Relaxed structures: amorphous SiO2/HfO2 with an oxide layer of 75% Sc and 25% Te

Each slab has the added oxide between SiO2 below and HfO2 above. Learned potentials melted, quenched and relaxed it. DFT then relaxed only its middle, for up to 12 steps.

A slab (Hf24O109Sc6Si24Te2), relaxed in r2SCAN:
165
Lattice="10.5 0 0 0 10.5 0 0 0 29" pbc="T T F"
O 9.397 2.346 5.213
O 0.727 4.237 5.246
O 8.346 4.826 5.22
Si 9.644 3.925 5.615
O 1.41 1.772 5.683
O 10.32 10.194 5.704
O 6.551 6.678 5.826
O 3.377 3.662 5.89
Si 10.37 1.303 5.999
Si 1.814 3.294 6.093
O 2.364 9.515 6.208
Si 7.235 5.285 6.336
O 4.699 8.564 6.432
O 6.019 4.172 6.481
Si 0.819 9.331 6.659
O 4.219 6.012 6.751
Si 5.361 7.169 6.818
Si 4.443 4.417 6.874
O 0.429 7.787 6.987
O 9.6 4.135 7.202
Si 3.451 9.07 7.336
O 9.992 1.498 7.58
O 1.483 3.366 7.691
O 7.773 5.666 7.846
O 2.749 7.837 8.174
O 0.869 9.965 8.159
Si 0.24 4.218 8.32
Si 1.226 7.245 8.335
O 5.928 7.349 8.346
O 4.053 10.207 8.339
O 4.112 3.984 8.399
O 0.948 5.666 8.432
Si 10.428 0.563 8.834
Si 7.276 6.74 9.064
O 8.701 7.415 9.381
O 9.019 0.017 9.457
O 6.307 0.55 9.512
O 10.072 3.805 9.673
O 0.696 7.864 9.714
Si 4.835 10.362 9.746
O 0.951 1.242 9.885
Si 3.734 4.255 9.956
Si 7.764 0.697 10.223
O 3.213 5.798 10.232
O 3.762 0.936 10.364
O 8.195 2.213 10.386
O 2.519 3.256 10.475
Si 2.325 1.606 10.64
O 6.62 6.784 10.612
Si 9.844 7.583 10.569
O 5.143 9.024 10.629
Si 9.127 3.413 10.92
O 4.996 3.914 10.949
O 10.102 6.322 11.521
O 9.481 8.856 11.468
O 8.14 4.471 11.578
Si 5.817 7.831 11.586
Si 3.044 6.547 11.677
O 7.46 0.14 11.767
O 2.114 7.859 12.037
O 10.26 3.235 12.093
O 2.027 1.404 12.211
O 4.513 7.027 12.207
Si 5.218 3.443 12.487
O 4.803 0.25 12.695
O 2.657 5.343 12.708
Si 6.332 0.68 12.817
O 6.371 2.313 12.758
Sc 1.637 3.428 12.811
Sc 9.44 5.153 12.916
O 6.66 8.328 12.912
O 3.835 2.881 13.106
Sc 8.747 9.217 13.181
O 5.587 4.707 13.451
Si 1.572 8.357 13.501
Hf 3.352 0.979 13.822
O 0.026 8.019 13.829
O 9.475 0.449 13.916
O 1.895 9.935 13.941
O 0.532 4.499 14.16
O 6.794 0.132 14.307
O 8.075 5.501 14.37
Sc 3.659 5.863 14.411
Si 6.553 5.277 14.649
O 2.404 7.468 14.621
O 1.799 2.14 14.715
O 5.624 6.625 14.985
O 4.413 9.231 15.124
Hf 0.322 0.676 15.184
O 8.317 8.374 15.163
Hf 6.401 8.572 15.338
O 4.642 1.502 15.49
O 3.03 4.586 15.698
Sc 10.078 7.73 15.838
Te 6.459 1.531 15.851
Hf 1.158 3.955 15.914
O 6.188 4.443 16.018
O 0.325 9.509 16.138
Te 3.1 8.666 16.36
O 10.483 2.25 16.602
O 0.052 5.655 16.551
O 3.689 6.924 16.805
O 6.687 10.398 16.821
O 6.477 7.521 17.193
Hf 5.2 5.655 17.273
O 4.204 9.395 17.75
O 6.614 2.307 17.957
O 10.414 7.695 17.998
O 1.233 3.979 18.118
O 10.309 0.337 18.464
O 4.166 4.42 18.527
Hf 10.443 5.729 18.546
Hf 10.452 2.249 18.677
O 9.201 4.029 18.734
O 6.632 5.361 18.721
Sc 7.046 0.399 18.858
Hf 7.086 7.495 19.097
O 8.13 9.226 19.134
Hf 7.368 3.564 19.237
Hf 10.437 9.143 19.304
O 1.909 9.305 19.53
Hf 2.632 4.062 19.567
Hf 3.893 9.346 19.642
O 8.509 1.728 19.694
O 1.726 2.093 19.71
O 1.64 5.883 19.738
O 8.804 6.573 19.727
O 5.134 7.525 19.699
O 5.22 0.416 19.784
O 3.435 2.865 21.319
O 6.935 2.867 21.32
O 10.429 2.869 21.321
O 3.434 8.117 21.331
O 6.935 8.119 21.332
O 10.427 8.121 21.333
O 3.436 0.339 21.516
O 6.937 0.339 21.52
O 10.436 0.341 21.52
O 3.437 5.592 21.523
O 6.938 5.592 21.524
O 10.437 5.594 21.527
Hf 1.686 1.455 21.802
Hf 5.188 1.454 21.802
Hf 8.686 1.457 21.805
Hf 1.686 6.707 21.816
Hf 5.188 6.706 21.816
Hf 8.686 6.71 21.819
Hf 3.437 4.117 22.905
Hf 6.938 4.116 22.907
Hf 10.437 4.118 22.908
Hf 3.436 9.372 22.911
Hf 6.936 9.372 22.914
Hf 10.435 9.374 22.915
O 1.687 0.019 23.333
O 5.185 0.019 23.334
O 8.687 0.021 23.336
O 1.685 2.824 23.273
O 5.186 2.823 23.274
O 8.685 2.824 23.28
O 1.69 5.264 23.339
O 5.187 5.263 23.338
O 8.688 5.265 23.34
O 1.683 8.078 23.286
O 5.185 8.077 23.288
O 8.683 8.078 23.294

A slab (Hf24O109Sc6Si24Te2), relaxed in r2SCAN:
165
Lattice="10.5 0 0 0 10.5 0 0 0 29" pbc="T T F"
O 9.19 0.723 5.193
O 6.332 1.3 5.172
O 3.861 0.31 5.335
O 1.359 10.039 5.419
O 3.289 8.157 5.599
O 3.444 5.372 5.752
Si 7.74 1.018 5.946
Si 4.929 1.329 6.026
Si 2.856 9.693 5.981
Si 10.483 0.13 6.064
O 4.402 2.863 6.106
Si 3.821 6.833 6.378
O 5.456 6.79 6.395
Si 3.469 4.04 6.701
O 7.414 4.981 6.665
O 7.447 10.14 6.728
O 1.947 3.514 6.751
O 8.003 7.577 6.761
O 0.426 1.409 6.934
O 7.867 2.301 6.933
O 9.841 3.925 6.899
O 9.927 9.384 6.937
Si 6.879 6.454 7.09
Si 0.567 2.962 7.325
Si 8.284 3.799 7.361
Si 8.409 9.022 7.366
O 5.157 0.792 7.559
O 3.045 9.826 7.612
O 3.082 6.84 7.856
O 3.98 4.497 8.206
O 5.314 8.679 8.38
Si 4.472 10.071 8.385
O 6.716 6.516 8.709
O 0.556 2.949 8.943
O 8.104 3.951 8.953
Si 3.489 5.805 9.045
O 8.279 9.181 8.958
Si 5.728 7.541 9.479
O 3.941 10.48 9.85
O 4.522 6.62 9.998
O 2.388 5.293 10.06
Si 8.112 3.151 10.389
O 6.719 2.331 10.527
Si 0.509 2.529 10.465
Si 8.031 8.73 10.483
O 9.412 2.164 10.639
O 1.599 1.352 10.692
O 6.486 8.297 10.686
O 8.909 7.453 10.914
Si 3.108 0.772 11.027
O 4.104 2.042 11.294
O 0.828 3.821 11.398
Si 1.645 5.206 11.472
O 0.729 6.547 11.482
O 8.454 9.955 11.484
O 8.19 4.235 11.595
Si 5.671 1.934 11.717
Si 9.872 7.055 12.137
O 2.885 10.262 12.248
O 5.983 0.477 12.298
O 2.492 5.307 12.837
O 5.888 2.992 12.936
O 10.171 8.445 13.002
Si 8.818 4.383 13.085
O 9.307 5.942 13.142
Te 9.037 9.949 13.286
O 9.806 3.208 13.518
O 7.551 9.075 14.035
Sc 2.641 9.411 13.952
Sc 5.757 10.251 14.072
O 2.508 2.813 14.326
Si 6.652 3.09 14.341
O 7.659 4.384 14.266
Si 2.227 5.767 14.384
O 4.487 8.737 14.397
O 2.283 7.394 14.524
O 7.324 1.698 14.829
Sc 0.694 3.131 14.944
O 0.81 5.17 14.95
O 4.144 0.726 15.084
O 1.215 9.981 15.2
O 5.578 3.639 15.432
O 3.45 5.306 15.358
O 9.322 7.655 15.645
Sc 4.03 7.364 15.819
Hf 3.613 3.019 15.854
O 5.97 6.912 15.911
Hf 7.522 8.341 16.245
O 6.126 10.026 16.23
O 8.966 10.107 16.28
Sc 9.899 5.772 16.412
Si 4.608 0.058 16.517
O 9.91 3.171 16.523
Hf 0.159 8.973 16.47
Sc 8.531 1.642 16.605
O 1.956 3.154 16.912
Hf 6.299 5.033 16.85
O 0.818 7.023 17.069
O 3.832 9.235 17.13
O 7.494 3.487 17.222
O 7.918 6.376 17.28
O 4.312 1.41 17.408
O 4.467 4.281 17.606
O 4.041 6.845 18.048
O 0.128 1.307 18.155
O 7.498 8.72 18.259
O 7.593 1.274 18.399
Hf 0.606 3.305 18.381
O 10.119 5.142 18.351
O 0.465 8.973 18.476
O 1.98 5.118 18.968
O 6.566 5.09 18.997
Te 3.851 5.276 19.141
Hf 0.631 6.863 19.09
Hf 7.441 3.19 19.204
Hf 3.964 8.705 19.176
Hf 7.482 6.887 19.279
Hf 3.932 1.416 19.422
O 2.668 10.305 19.489
O 5.27 10.292 19.483
Hf 0.554 0.129 19.6
Hf 7.388 10.266 19.597
O 2.199 2.473 19.782
O 5.634 2.55 19.914
O 9.282 2.964 19.868
O 9.293 7.346 19.899
O 2.342 7.683 19.916
O 5.742 7.761 19.927
O 9.222 10.151 20.172
O 0.485 1.179 21.52
O 3.981 1.18 21.522
O 7.484 1.18 21.521
O 0.485 6.43 21.524
O 3.982 6.429 21.525
O 7.481 6.431 21.525
O 0.482 3.701 21.713
O 3.983 3.702 21.718
O 7.483 3.702 21.716
O 0.482 8.951 21.715
O 3.986 8.954 21.714
O 7.482 8.951 21.719
Hf 2.232 2.584 22.006
Hf 5.732 2.585 22.006
Hf 9.232 2.584 22.005
Hf 2.233 7.834 22.009
Hf 5.731 7.833 22.011
Hf 9.232 7.834 22.01
Hf 0.483 5.167 23.103
Hf 3.982 5.168 23.107
Hf 7.483 5.168 23.104
Hf 0.483 10.418 23.102
Hf 3.984 10.418 23.103
Hf 7.483 10.417 23.104
O 2.231 1.208 23.478
O 5.733 1.202 23.473
O 9.232 1.204 23.474
O 2.23 4.016 23.532
O 5.734 4.012 23.535
O 9.233 4.014 23.533
O 2.232 6.458 23.481
O 5.73 6.453 23.481
O 9.233 6.455 23.479
O 2.234 9.268 23.531
O 5.732 9.262 23.54
O 9.233 9.264 23.536

A slab (Hf24O109Sc6Si24Te2), relaxed in r2SCAN:
165
Lattice="10.5 0 0 0 10.5 0 0 0 29" pbc="T T F"
O 3.067 4.83 5.324
O 5.625 4.54 5.444
O 4.667 7.1 5.392
O 2.52 8.545 5.519
O 5.421 1.825 5.704
O 1.335 2.779 5.733
Si 4.436 5.567 5.838
O 4.965 9.688 5.836
O 0.708 10.421 5.776
O 0.04 7.7 5.853
O 9.241 5.176 5.964
Si 4.02 8.399 6.128
O 3.071 0.876 6.225
O 7.597 3.036 6.203
Si 1.106 8.886 6.236
Si 1.522 1.25 6.339
Si 5.995 3.208 6.308
Si 2.011 4.146 6.366
Si 4.64 0.647 6.47
Si 10.241 6.297 6.631
O 1.077 5.396 6.819
Si 8.636 4.002 6.933
O 4.352 5.691 7.458
O 9.753 3.099 7.674
O 2.792 3.655 7.719
O 5.402 3.393 7.833
O 3.855 8.33 7.758
O 1.115 1.322 7.884
O 1.316 8.785 7.863
O 5.012 0.699 8.054
O 7.817 4.798 8.09
O 9.558 6.74 8.051
Si 4.153 4.334 8.317
Si 10.461 2.067 8.692
Si 2.661 8.774 8.78
Si 8.626 5.834 9.019
O 3.006 10.207 9.392
Si 4.466 0.403 9.518
O 10.02 0.954 9.81
O 0.669 3.181 9.782
O 3.926 4.562 9.905
O 7.668 6.807 9.876
O 2.173 7.854 10.045
O 5.562 9.824 10.005
O 9.629 5.147 10.061
O 4.203 1.726 10.357
O 10.006 7.814 10.471
Sc 2.624 2.743 10.754
Si 10.198 3.95 10.952
Si 8.515 7.597 11.033
Si 0.955 8.104 11.118
O 8.862 3.063 11.238
Si 0.199 0.635 11.344
O 7.072 0.994 11.257
O 7.813 9.009 11.274
Si 6.525 9.968 11.272
O 0.873 9.688 11.449
Si 4.326 5.024 11.518
O 1.38 1.647 11.771
O 5.886 4.806 11.766
O 3.821 6.462 11.963
Si 8.2 1.82 12.052
O 0.548 4.397 12.234
O 3.382 3.858 12.251
O 9.44 0.813 12.371
O 8.601 6.665 12.355
O 1.12 7.28 12.507
O 5.556 9.534 12.468
Sc 7.026 5.597 13.118
O 7.447 2.378 13.363
Sc 2.977 7.286 13.57
Sc 10.123 6.034 13.691
O 6.306 7.261 13.829
Sc 2.076 3.952 13.88
Si 5.703 8.763 13.89
O 8.721 4.554 13.998
O 4.191 8.654 14.441
Si 7.871 3.315 14.636
O 3.181 5.564 14.63
O 6.686 9.806 14.66
O 6.509 4.291 14.932
O 0.781 4.995 14.907
O 9.886 9.818 14.963
O 1.504 7.839 15.146
Te 3.463 0.826 15.213
O 2.333 2.394 15.289
O 9.486 7.248 15.341
O 8.498 2.181 15.628
Si 0.062 8.479 15.56
Hf 8.132 10.457 15.709
O 5.038 1.545 15.905
Te 5.552 5.724 16.124
Hf 1.898 5.976 16.331
O 2.75 0.283 16.856
O 7.775 8.969 17.042
O 3.702 6.78 17.098
O 4.924 4.343 17.176
O 0.071 8.677 17.196
O 2.356 4.335 17.279
O 7.104 6.123 17.299
O 7.267 0.848 17.431
O 0.007 3.381 17.431
O 0.015 0.852 17.495
O 7.298 3.424 17.543
O 0.177 6.136 17.516
Hf 1.687 2.231 17.634
Hf 8.962 7.343 17.664
Hf 5.657 2.265 17.773
Hf 8.937 2.231 17.938
O 3.667 2.257 18.248
O 5.179 8.974 18.769
Sc 3.629 0.066 18.95
Hf 3.748 7.544 18.922
O 2.264 8.922 18.944
Hf 0.303 9.891 18.9
Hf 7.176 9.894 18.92
Hf 0.21 4.726 18.982
Hf 7.117 4.794 19.027
Hf 3.589 4.284 19.057
O 8.989 8.751 19.194
O 8.836 0.808 19.448
O 1.767 0.869 19.381
O 5.59 0.873 19.35
O 1.737 3.43 19.44
O 5.531 3.546 19.438
O 8.935 3.645 19.383
O 2.227 6.073 19.431
O 8.82 6.134 19.355
O 5.231 6.131 19.452
O 0.172 4.918 21.088
O 3.67 4.916 21.089
O 7.169 4.917 21.087
O 0.171 10.168 21.086
O 3.67 10.166 21.087
O 7.171 10.167 21.084
O 0.172 2.195 21.28
O 3.672 2.194 21.281
O 7.171 2.194 21.28
O 0.172 7.444 21.281
O 3.671 7.443 21.284
O 7.172 7.444 21.28
Hf 1.921 1.081 21.571
Hf 5.421 1.081 21.57
Hf 8.922 1.082 21.569
Hf 1.921 6.33 21.573
Hf 5.421 6.33 21.572
Hf 8.922 6.331 21.571
Hf 0.172 3.666 22.67
Hf 3.672 3.666 22.672
Hf 7.171 3.666 22.671
Hf 0.172 8.918 22.671
Hf 3.672 8.916 22.671
Hf 7.172 8.917 22.668
O 1.919 4.961 23.047
O 5.421 4.962 23.046
O 8.921 4.96 23.044
O 1.919 10.211 23.044
O 5.422 10.212 23.044
O 8.92 10.211 23.041
O 1.922 2.519 23.095
O 5.421 2.521 23.095
O 8.921 2.519 23.094
O 1.921 7.77 23.096
O 5.423 7.772 23.094
O 8.922 7.77 23.096

A slab (Hf24O109Sc6Si24Te2), relaxed in r2SCAN:
165
Lattice="10.5 0 0 0 10.5 0 0 0 29" pbc="T T F"
O 4.816 9.271 5.341
O 5.303 1.534 5.467
O 2.946 6.941 5.564
O 7.318 10.379 5.552
O 1.127 8.597 5.655
O 5.71 4.229 5.768
Si 5.718 0.02 5.915
O 1.994 0.681 5.985
O 5.503 6.865 6.049
O 0.053 6.23 6.131
Si 4.252 7.87 6.057
Si 5.011 2.874 6.349
O 3.381 3.003 6.315
O 7.854 5.862 6.267
Si 1.434 7.113 6.25
O 9.991 10.393 6.258
O 0.699 2.908 6.425
O 8.59 2.023 6.542
Si 1.025 9.971 6.484
Si 8.499 0.38 6.564
Si 6.28 5.552 6.556
Si 2.096 2.129 6.741
Si 9.253 5.872 7.099
Si 9.8 2.844 7.272
O 5.594 0.103 7.538
O 3.852 8.416 7.524
O 9.397 4.352 7.638
O 5.571 2.79 7.894
O 1.685 7.072 7.87
O 1.512 9.627 8.014
O 8.112 10.235 8.008
O 6.005 5.307 8.157
O 2.183 1.842 8.345
O 9.069 6.907 8.363
Si 2.499 8.381 8.405
O 10.091 1.973 8.608
Si 6.66 10.375 8.72
Si 5.738 3.947 9.033
O 6.296 8.937 9.351
Si 0.999 1.901 9.461
O 4.353 4.114 9.847
O 6.757 0.934 9.915
Si 9.063 7.006 9.952
O 2.869 8.37 9.972
O 6.857 3.516 10.117
O 1.106 0.564 10.387
O 1.245 3.209 10.353
O 9.799 8.369 10.483
O 9.828 5.715 10.597
O 7.611 7.074 10.658
Si 6.391 8.145 10.734
O 5.096 7.197 10.889
Si 6.754 2.131 10.978
Sc 2.813 4.135 10.985
Si 3.552 7.499 11.17
O 2.658 6.125 11.316
O 5.367 2.017 11.825
Si 1.564 0.319 11.921
O 8.08 2.169 11.934
O 6.513 9.245 11.918
Si 10.008 8.643 12.061
O 3.176 0.501 12.152
Si 9.928 5.477 12.188
O 0.984 9.278 12.305
O 8.62 4.701 12.727
O 10.166 7.091 12.738
O 3.317 8.059 12.661
O 0.815 1.368 12.844
Si 4.085 1.716 12.793
O 3.122 3.078 12.794
O 0.786 4.833 12.792
O 8.907 9.442 12.871
Sc 1.798 6.932 13.067
Si 8.344 3.138 13.221
Si 7.326 9.365 13.336
Sc 1.14 2.957 13.814
O 6.887 3.159 13.958
O 7.048 7.941 14.046
O 6.998 0.216 14.173
O 9.552 2.778 14.22
O 4.568 1.46 14.313
Sc 5.918 4.863 14.608
O 1.82 6.546 15
O 4.772 6.408 15.075
Hf 6.271 1.647 15.354
O 2.422 9.243 15.429
O 0.99 1.306 15.551
O 7.413 5.529 15.645
O 0.848 4.066 15.767
Te 0.106 5.816 15.935
O 5.183 3.579 15.977
Hf 6.757 7.544 15.961
Hf 3.4 7.494 16.063
O 7.878 9.172 16.207
Sc 9.938 2.452 16.366
O 7.857 2.803 16.378
O 5.064 8.637 16.387
Te 1.361 10.271 16.561
O 6.008 0.901 17.369
O 3.066 5.936 17.355
O 0.636 6.929 17.395
O 2.859 0.585 17.478
O 9.333 0.679 17.5
Hf 7.556 4.407 17.521
O 9.498 5 17.515
Hf 4.365 4.42 17.596
O 5.86 5.898 17.586
O 7.888 7.303 17.85
Sc 4.632 9.866 17.955
Hf 8.179 9.479 18.085
O 0.637 2.492 18.214
O 3.116 8.406 18.177
O 5.895 3.616 18.643
O 3.169 3.448 18.769
O 6.194 8.895 18.893
O 8.195 2.929 19.014
Hf 9.654 6.702 19.017
O 9.725 8.642 18.994
Hf 2.591 6.77 19.147
Hf 2.463 1.709 19.179
Hf 6.359 1.795 19.219
Hf 9.706 1.609 19.257
Hf 6.271 6.938 19.26
O 4.432 0.765 19.625
O 7.88 0.432 19.708
O 7.876 5.749 19.739
O 4.387 6.007 19.706
O 0.915 0.531 19.821
O 0.896 5.899 19.774
O 9.653 1.75 21.383
O 2.653 1.754 21.377
O 6.149 1.751 21.379
O 2.655 7.004 21.385
O 6.151 7 21.388
O 9.65 7 21.387
O 2.648 4.477 21.58
O 6.149 4.476 21.579
O 9.654 4.473 21.578
O 2.649 9.729 21.582
O 6.152 9.723 21.578
O 9.65 9.724 21.574
Hf 0.899 0.34 21.864
Hf 4.402 0.338 21.865
Hf 7.9 0.339 21.864
Hf 0.9 5.589 21.872
Hf 4.399 5.59 21.872
Hf 7.902 5.59 21.87
Hf 2.65 3.001 22.965
Hf 6.148 3.003 22.962
Hf 9.651 3.004 22.965
Hf 2.65 8.254 22.969
Hf 6.151 8.252 22.969
Hf 9.651 8.256 22.967
O 0.908 1.708 23.337
O 4.402 1.708 23.337
O 7.893 1.711 23.335
O 0.907 6.961 23.341
O 4.401 6.957 23.347
O 7.902 6.96 23.343
O 0.898 4.148 23.398
O 4.396 4.148 23.393
O 7.902 4.15 23.39
O 0.896 9.401 23.392
O 4.402 9.398 23.391
O 7.901 9.402 23.391

A slab (Hf24O109Sc6Si24Te2), relaxed in r2SCAN:
165
Lattice="10.5 0 0 0 10.5 0 0 0 29" pbc="T T F"
O 3.835 1.949 5.252
O 5.42 7.312 5.25
O 4.566 9.791 5.334
O 7.179 9.641 5.412
O 4.214 4.76 5.499
O 2.009 0.063 5.685
O 0.617 8.298 5.742
O 9.753 10.49 5.743
O 2.869 7.014 5.789
Si 5.799 8.831 5.816
Si 3.579 0.453 5.895
O 0.619 5.64 5.878
Si 4.319 6.324 5.994
O 7.817 1.751 6.101
Si 3.627 3.347 6.097
Si 8.202 0.136 6.224
Si 0.658 9.84 6.24
O 2.006 3.444 6.275
Si 1.352 7.005 6.338
O 9.778 3.491 6.386
Si 0.667 4.243 6.708
Si 8.435 2.931 7.086
O 5.976 8.555 7.41
O 3.978 0.544 7.473
O 4.425 3.103 7.493
O 7.401 4.099 7.608
O 4.625 6.351 7.597
O 0.725 9.852 7.849
O 8.092 10.269 7.818
O 1.272 7.04 7.971
Si 4.677 1.736 8.332
O 0.771 4.534 8.306
Si 5.634 7.336 8.423
O 8.822 2.155 8.452
O 6.238 1.427 8.656
Si 1.113 8.519 8.767
Si 7.788 0.97 8.867
O 6.863 6.361 8.872
Si 7.016 4.75 9.123
O 10.213 8.224 9.522
O 3.043 5.014 9.644
O 3.82 1.772 9.717
O 5.569 4.24 9.72
Si 1.486 4.537 9.726
O 4.69 7.625 9.683
O 2.445 8.988 9.685
O 1.534 3.021 10.348
O 7.784 0.61 10.416
O 8.047 4.408 10.362
Si 4.023 8.849 10.474
O 5.429 9.787 10.459
Si 4.296 4.693 10.608
O 0.679 5.598 10.616
Si 2.87 2.276 10.921
Si 9.665 8.844 10.915
O 8.04 8.701 11.029
Si 6.93 9.94 11.148
O 10.37 10.253 11.16
O 3.711 3.512 11.659
O 4.609 5.859 11.653
O 2.594 1.157 12.029
Si 8.246 4.532 12.012
Si 0.228 6.272 12.008
O 0.085 7.912 11.977
O 3.468 8.856 11.965
Sc 1.606 9.851 11.987
O 9.229 5.785 12.313
O 6.817 4.931 12.664
O 6.697 10.264 12.69
O 8.94 3.255 12.767
Si 5.504 5.812 13.028
O 1.342 5.931 13.104
O 5.713 7.348 13.413
O 1.026 3.067 13.7
Sc 2.6 4.326 13.752
O 1.249 10.155 13.897
Hf 5.687 9.23 13.993
Si 9.936 2.982 14.082
O 4.573 5.112 14.157
Sc 2.762 1.137 14.304
O 4.188 10.352 14.536
Te 2.453 7.5 14.667
O 9.677 1.514 14.789
O 3.472 2.916 14.962
O 9.632 4.22 15.152
O 0.712 7.969 15.291
O 2.247 5.688 15.357
O 7.002 8.924 15.362
O 6.772 4.021 15.48
Hf 0.138 10.423 15.555
Sc 4.932 3.878 15.895
Sc 0.189 5.993 15.899
O 8.803 6.688 15.971
O 1.682 1 16.056
O 3.285 8.065 16.256
Hf 8.135 4.713 16.6
Hf 7.809 8.133 16.953
O 8.913 10.084 16.996
O 5.722 2.186 17.335
O 10.013 4.982 17.565
O 6.852 6.272 17.555
O 0.873 9.664 17.595
O 8.261 2.87 17.723
O 1.275 6.553 17.704
Hf 7.397 0.954 17.811
O 6.444 9.617 17.788
O 4.414 4.668 17.921
O 0.69 2.652 17.984
Te 2.005 4.076 17.952
Sc 2.025 0.918 18.058
Hf 2.35 8.204 18.053
O 3.423 10.06 18.498
O 3.105 2.611 18.717
O 9.121 7.9 18.697
O 4.038 7.581 18.95
Hf 5.087 2.831 19.088
Hf 5.513 6.143 19.052
Hf 10.241 6.236 19.197
Hf 10.08 9.722 19.192
O 8.779 0.881 19.324
Hf 9.621 2.871 19.264
Hf 5.15 9.441 19.258
O 6.074 0.974 19.587
O 1.35 4.642 19.633
O 0.944 0.721 19.724
O 6.232 4.357 19.722
O 1.022 8.047 19.73
O 9.081 4.631 19.814
O 6.401 7.872 19.757
O 5.113 2.681 21.342
O 10.367 2.665 21.343
O 5.116 6.171 21.342
O 10.371 6.168 21.344
O 5.115 9.668 21.335
O 10.364 9.674 21.337
O 2.392 2.675 21.541
O 7.641 2.674 21.537
O 2.394 6.172 21.538
O 7.646 6.169 21.531
O 2.392 9.673 21.53
O 7.638 9.67 21.541
Hf 1.276 0.922 21.824
Hf 6.529 0.923 21.823
Hf 1.279 4.423 21.829
Hf 6.525 4.423 21.827
Hf 1.279 7.923 21.821
Hf 6.528 7.918 21.823
Hf 3.862 2.674 22.928
Hf 9.113 2.67 22.925
Hf 3.864 6.173 22.927
Hf 9.112 6.168 22.924
Hf 3.862 9.672 22.918
Hf 9.115 9.669 22.923
O 2.715 0.921 23.349
O 5.155 0.924 23.29
O 10.406 0.918 23.297
O 5.156 4.425 23.302
O 10.405 4.418 23.299
O 2.715 7.926 23.348
O 5.156 7.923 23.294
O 10.406 7.925 23.291
O 7.966 0.923 23.351
O 2.715 4.426 23.358
O 7.964 4.423 23.353
O 7.966 7.915 23.351
